Relaxed surfaces of IrAl (Pm-3m)

Miller indices refer to the conventional cell with roughly a = 3.0 Å. A slab's termination, or an adsorbate's site, needn't be the most stable one. Unless it was free, the lattice is the bulk crystal's, which may come from another functional.

A (210) slab (24 Al and 24 Ir atoms), relaxed in r2SCAN:
48
Lattice="5.9859 0 0 0 6.6924 0 0 0 30.3818" pbc="T T F"
Al 1.496 6.181 7.348
Ir 3.052 1.311 7.987
Ir 5.926 1.311 7.987
Al 4.489 3.365 8.349
Al 1.496 3.237 8.377
Ir 0.005 5.234 9.143
Ir 2.988 5.234 9.143
Al 4.489 0.549 9.819
Al 1.496 0.638 9.833
Ir 2.998 2.645 10.554
Ir 5.981 2.645 10.554
Al 4.489 4.65 11.138
Al 1.496 4.655 11.101
Ir 0.001 6.666 11.869
Ir 2.992 6.666 11.869
Al 1.496 1.993 12.496
Al 4.489 1.988 12.496
Ir 0.002 4.004 13.189
Ir 2.991 4.004 13.189
Al 1.496 6.011 13.847
Al 4.489 6.011 13.848
Ir 0 1.337 14.53
Ir 2.993 1.337 14.53
Al 1.496 3.346 15.194
Al 4.489 3.347 15.188
Ir 0 5.356 15.851
Ir 2.993 5.356 15.851
Al 1.496 0.681 16.534
Al 4.489 0.682 16.535
Ir 2.995 2.688 17.193
Ir 5.984 2.688 17.193
Al 1.496 4.704 17.886
Al 4.489 4.699 17.886
Ir -0.001 0.027 18.513
Ir 2.994 0.027 18.513
Al 1.496 2.043 19.243
Al 4.489 2.037 19.281
Ir 0.005 4.047 19.828
Ir 2.988 4.047 19.828
Al 4.489 6.054 20.549
Al 1.496 6.144 20.563
Ir 2.997 1.459 21.239
Ir 5.981 1.459 21.239
Al 1.496 3.328 22.033
Al 4.489 3.455 22.004
Ir 0.059 5.381 22.395
Ir 2.933 5.381 22.395
Al 4.489 0.512 23.034

A (211) slab (26 Al and 26 Ir atoms), relaxed in r2SCAN:
52
Lattice="5.1839 0 0 0 8.4653 0 0 0 30.2042" pbc="T T F"
Al 2.49 0 7.246
Ir 5.129 -0.001 7.416
Al 0.811 2.177 8.291
Al 0.812 6.288 8.293
Ir 3.387 2.059 8.487
Ir 3.387 6.408 8.486
Al 4.302 4.234 9.343
Ir 1.681 4.233 9.585
Ir 1.644 0 9.728
Al 4.242 0 9.664
Al 2.56 2.135 10.805
Al 2.558 6.331 10.807
Ir 5.159 2.136 10.866
Ir 5.156 6.329 10.868
Al 0.868 4.234 11.986
Ir 3.422 0 12.089
Ir 3.457 4.234 12.068
Al 0.816 8.464 12.066
Ir 1.72 2.12 13.282
Al 4.311 2.124 13.257
Ir 1.712 6.345 13.286
Al 4.304 6.342 13.266
Ir 5.174 -0.001 14.505
Ir 0.01 4.234 14.493
Al 2.599 4.235 14.475
Al 2.579 8.463 14.498
Al 0.877 2.119 15.706
Ir 3.466 2.117 15.699
Al 0.857 6.346 15.729
Ir 3.446 6.348 15.711
Ir 1.744 4.236 16.918
Al 4.336 4.24 16.938
Ir 1.736 8.461 16.922
Al 4.329 8.457 16.948
Ir 0.033 2.116 18.115
Al 2.64 2.118 18.138
Ir 5.183 6.348 18.136
Al 2.588 6.348 18.218
Ir 3.484 4.252 19.336
Ir 3.481 8.445 19.338
Al 0.898 4.25 19.397
Al 0.896 8.447 19.399
Ir 1.812 2.116 20.476
Al 4.398 2.117 20.54
Ir 1.775 6.349 20.62
Al 4.338 6.348 20.861
Ir 0.069 0.058 21.718
Ir 0.069 4.174 21.718
Al 2.644 4.293 21.911
Al 2.645 8.404 21.913
Ir 3.511 2.117 22.788
Al 0.966 2.117 22.958

A (221) slab (30 Al and 30 Ir atoms), relaxed in r2SCAN:
60
Lattice="6.6924 0 0 -2.677 8.0309 0 0 0 29.2847" pbc="T T F"
Ir 0.245 0.069 7.388
Al 0.696 2.512 7.698
Al -0.612 6.435 7.703
Ir 2.712 0.912 8.301
Ir 1.392 4.926 8.297
Al 3.432 3.366 8.524
Al 2.082 7.409 8.493
Ir 5.34 1.825 9.192
Ir 4.032 5.773 9.183
Al -0.689 4.236 9.463
Al 0.679 0.23 9.709
Ir 1.355 2.694 10.217
Ir 0.035 6.696 10.221
Al 3.367 1.122 10.653
Al 2.028 5.139 10.66
Ir 4.02 3.576 11.18
Ir 2.676 7.58 11.204
Al -0.671 2.016 11.605
Al -2.001 6.018 11.601
Ir 1.347 0.451 12.18
Ir 0.003 4.462 12.159
Al 2.018 2.909 12.651
Al 0.675 6.913 12.659
Ir 4.017 1.345 13.167
Ir 2.684 5.35 13.172
Al 4.69 3.796 13.629
Al 3.348 7.807 13.639
Ir -0.003 2.23 14.142
Ir -1.339 6.247 14.139
Al 2.008 0.669 14.642
Al 0.669 4.685 14.642
Ir 2.678 3.123 15.146
Ir 1.341 7.14 15.143
Al 4.683 1.562 15.646
Al 3.341 5.574 15.656
Ir 5.347 4.019 16.113
Ir 4.014 8.024 16.117
Al 0.664 2.457 16.626
Al -0.679 6.461 16.634
Ir 2.669 0.888 17.105
Ir 1.335 4.908 17.125
Al 3.339 3.351 17.684
Al 2.009 7.354 17.68
Ir 5.355 1.789 18.081
Ir 4.011 5.794 18.104
Al 0.649 0.216 18.631
Al -0.69 4.231 18.625
Ir 1.303 2.673 19.063
Ir -0.017 6.676 19.067
Al 3.336 1.108 19.576
Al 2.028 5.134 19.821
Ir 3.999 3.597 20.102
Ir 2.691 7.544 20.093
Al 5.949 1.961 20.792
Al 4.599 6.004 20.761
Ir 1.303 0.426 20.984
Ir -0.054 4.443 20.987
Al 1.95 2.934 21.582
Al 0.642 6.858 21.587
Ir 3.77 1.269 21.897
